Relaxed structures: CdInPSe

In CdInPSe, a fraction x of the In atoms was replaced by Ga. Every composition used one cell of 12 atoms with 3 of these sites, and the atoms and the lattice relaxed.

CdInPSe (R3m), relaxed in r2SCAN+SOC (our DFT code):
{"group": "R3m", "cell": {"a": 4.228, "c": 21.042}, "sites": [["Cd", "3a", 0, 0, 0.0004], ["In", "3a", 0, 0, 0.4906], ["P", "3a", 0, 0, 0.121], ["Se", "3a", 0, 0, 0.6168]]}

CdInPSe (R3m), relaxed in rMS-RPBEl (VASP):
{"group": "R3m", "cell": {"a": 4.266, "c": 21.204}, "sites": [["Cd", "3a", 0, 0, 0.0002], ["In", "3a", 0, 0, 0.4907], ["P", "3a", 0, 0, 0.1209], ["Se", "3a", 0, 0, 0.6167]]}

CdInPSe (started in R3m), relaxed in AM05 (SIESTA):
{"group": "Cm", "cell": {"a": 7.319, "b": 4.225, "c": 7.394, "beta": 109.27}, "sites": [["Cd", "2a", 0.4998, 0.5, 0.9993], ["In", "2a", 0.0095, 0.5, 0.5286], ["P", "2a", 0.3797, 0.5, 0.6391], ["Se", "2a", 0.3823, 0, 0.147]]}

Cd3In2GaP3Se3 (Cm), relaxed in PBEsol (our DFT code):
{"group": "Cm", "cell": {"a": 7.16, "b": 12.41, "c": 7.309, "beta": 109.04}, "sites": [["Cd", "2a", 0.3341, 0, 0.0034], ["Cd", "4b", 0.3339, 0.3387, 0.0023], ["Ga", "2a", 0.3241, 0.5, 0.4709], ["In", "4b", 0.3244, 0.1672, 0.4724], ["P", "2a", 0.4722, 0, 0.3674], ["P", "4b", 0.4474, 0.3424, 0.3655], ["Se", "2a", 0.447, 0.5, 0.8302], ["Se", "4b", 0.4487, 0.1687, 0.853]]}

Cd3In2GaP3Se3 (Cm), relaxed in r2SCAN (our DFT code):
{"group": "Cm", "cell": {"a": 7.197, "b": 12.474, "c": 7.365, "beta": 108.99}, "sites": [["Cd", "2a", 0.3328, 0, 0.996], ["Cd", "4b", 0.3324, 0.3388, 0.9971], ["Ga", "2a", 0.3426, 0.5, 0.5294], ["In", "4b", 0.3421, 0.1672, 0.5273], ["P", "2a", 0.1938, 0, 0.6317], ["P", "4b", 0.2191, 0.3426, 0.6336], ["Se", "2a", 0.2206, 0.5, 0.1719], ["Se", "4b", 0.2184, 0.1687, 0.1484]]}

Cd3In2GaP3Se3 (Cm), relaxed in r2SCAN+SOC (our DFT code):
{"group": "Cm", "cell": {"a": 7.195, "b": 12.471, "c": 7.363, "beta": 108.99}, "sites": [["Cd", "2a", 0.3328, 0, 0.996], ["Cd", "4b", 0.3324, 0.3388, 0.9971], ["Ga", "2a", 0.3426, 0.5, 0.5294], ["In", "4b", 0.3421, 0.1672, 0.5273], ["P", "2a", 0.1939, 0, 0.6317], ["P", "4b", 0.2191, 0.3426, 0.6336], ["Se", "2a", 0.2206, 0.5, 0.1719], ["Se", "4b", 0.2184, 0.1687, 0.1484]]}

Cd3In2GaP3Se3 (Cm), relaxed in rMS-RPBEl (VASP):
{"group": "Cm", "cell": {"a": 7.263, "b": 12.586, "c": 7.412, "beta": 109.01}, "sites": [["Cd", "2a", 0.3363, 0, 0.0036], ["Cd", "4b", 0.3337, 0.3386, 0.0023], ["Ga", "2a", 0.3239, 0.5, 0.4729], ["In", "4b", 0.3236, 0.1674, 0.4719], ["P", "2a", 0.4722, 0, 0.3685], ["P", "4b", 0.4471, 0.3426, 0.3663], ["Se", "2a", 0.4478, 0.5, 0.8303], ["Se", "4b", 0.4485, 0.1689, 0.851]]}

Cd3In2GaP3Se3 (Cm), relaxed in HISS (our DFT code):
{"group": "Cm", "cell": {"a": 7.16, "b": 12.408, "c": 7.323, "beta": 109.01}, "sites": [["Cd", "2a", 0.3337, 0, 0.0031], ["Cd", "4b", 0.3341, 0.3383, 0.0022], ["Ga", "2a", 0.3241, 0.5, 0.471], ["In", "4b", 0.3245, 0.1671, 0.4729], ["P", "2a", 0.4722, 0, 0.3689], ["P", "4b", 0.4481, 0.3421, 0.3672], ["Se", "2a", 0.446, 0.5, 0.8287], ["Se", "4b", 0.4483, 0.1685, 0.851]]}

Cd3In2GaP3Se3 (Cm), relaxed in AM05 (SIESTA):
{"group": "Cm", "cell": {"a": 7.197, "b": 12.474, "c": 7.33, "beta": 109.1}, "sites": [["Cd", "2a", 0.3339, 0, 0.0035], ["Cd", "4b", 0.334, 0.3386, 0.0024], ["Ga", "2a", 0.324, 0.5, 0.4702], ["In", "4b", 0.3243, 0.1672, 0.4721], ["P", "2a", 0.4714, 0, 0.3664], ["P", "4b", 0.4474, 0.3422, 0.3646], ["Se", "2a", 0.4473, 0.5, 0.8314], ["Se", "4b", 0.4491, 0.1687, 0.8543]]}

Cd3InGa2P3Se3 (Cm), relaxed in PBEsol (our DFT code):
{"group": "Cm", "cell": {"a": 7.04, "b": 12.2, "c": 7.256, "beta": 108.85}, "sites": [["Cd", "2a", 0.4982, 0.5, 0.9956], ["Cd", "4b", 0.4988, 0.1719, 0.9945], ["Ga", "4b", 0.0088, 0.1662, 0.5278], ["In", "2a", 0.0089, 0.5, 0.5272], ["P", "2a", 0.3936, 0.5, 0.6312], ["P", "4b", 0.3678, 0.176, 0.6295], ["Se", "2a", 0.3866, 0, 0.1464], ["Se", "4b", 0.388, 0.3352, 0.1689]]}

Cd3InGa2P3Se3 (Cm), relaxed in r2SCAN (our DFT code):
{"group": "Cm", "cell": {"a": 7.071, "b": 12.254, "c": 7.311, "beta": 108.79}, "sites": [["Cd", "2a", 0.4976, 0.5, 0.9949], ["Cd", "4b", 0.4988, 0.172, 0.994], ["Ga", "4b", 0.0087, 0.1663, 0.5276], ["In", "2a", 0.0087, 0.5, 0.5266], ["P", "2a", 0.3937, 0.5, 0.6302], ["P", "4b", 0.3673, 0.1762, 0.6287], ["Se", "2a", 0.3868, 0, 0.1477], ["Se", "4b", 0.3888, 0.3351, 0.1709]]}

Cd3InGa2P3Se3 (Cm), relaxed in rMS-RPBEl (VASP):
{"group": "Cm", "cell": {"a": 7.135, "b": 12.376, "c": 7.347, "beta": 108.77}, "sites": [["Cd", "2a", 0.4982, 0.5, 0.9954], ["Cd", "4b", 0.4986, 0.172, 0.9948], ["Ga", "4b", 0.0091, 0.1666, 0.5283], ["In", "2a", 0.0089, 0.5, 0.5261], ["P", "2a", 0.3932, 0.5, 0.63], ["P", "4b", 0.3677, 0.1758, 0.6288], ["Se", "2a", 0.3864, 0, 0.147], ["Se", "4b", 0.3882, 0.3352, 0.1699]]}

CdGaPSe (R3m), relaxed in HSE06 (our DFT code):
{"group": "R3m", "cell": {"a": 4.025, "c": 20.646}, "sites": [["Cd", "3a", 0, 0, 0.0023], ["Ga", "3a", 0, 0, 0.4913], ["P", "3a", 0, 0, 0.1248], ["Se", "3a", 0, 0, 0.6103]]}

CdGaPSe (R3m), relaxed in r2SCAN+SOC (our DFT code):
{"group": "R3m", "cell": {"a": 4.011, "c": 20.648}, "sites": [["Cd", "3a", 0, 0, 0.0027], ["Ga", "3a", 0, 0, 0.4913], ["P", "3a", 0, 0, 0.1248], ["Se", "3a", 0, 0, 0.6099]]}

CdGaPSe (R3m), relaxed in HISS (our DFT code):
{"group": "R3m", "cell": {"a": 3.997, "c": 20.53}, "sites": [["Cd", "3a", 0, 0, 0.9977], ["Ga", "3a", 0, 0, 0.5087], ["P", "3a", 0, 0, 0.8751], ["Se", "3a", 0, 0, 0.3899]]}

CdGaPSe (started in R3m), relaxed in AM05 (SIESTA):
{"group": "Cm", "cell": {"a": 6.961, "b": 4.018, "c": 7.228, "beta": 108.73}, "sites": [["Cd", "2a", 0.4975, 0.5, 0.9923], ["Ga", "2a", 0.0092, 0.5, 0.5276], ["P", "2a", 0.3757, 0.5, 0.6271], ["Se", "2a", 0.389, 0, 0.1669]]}
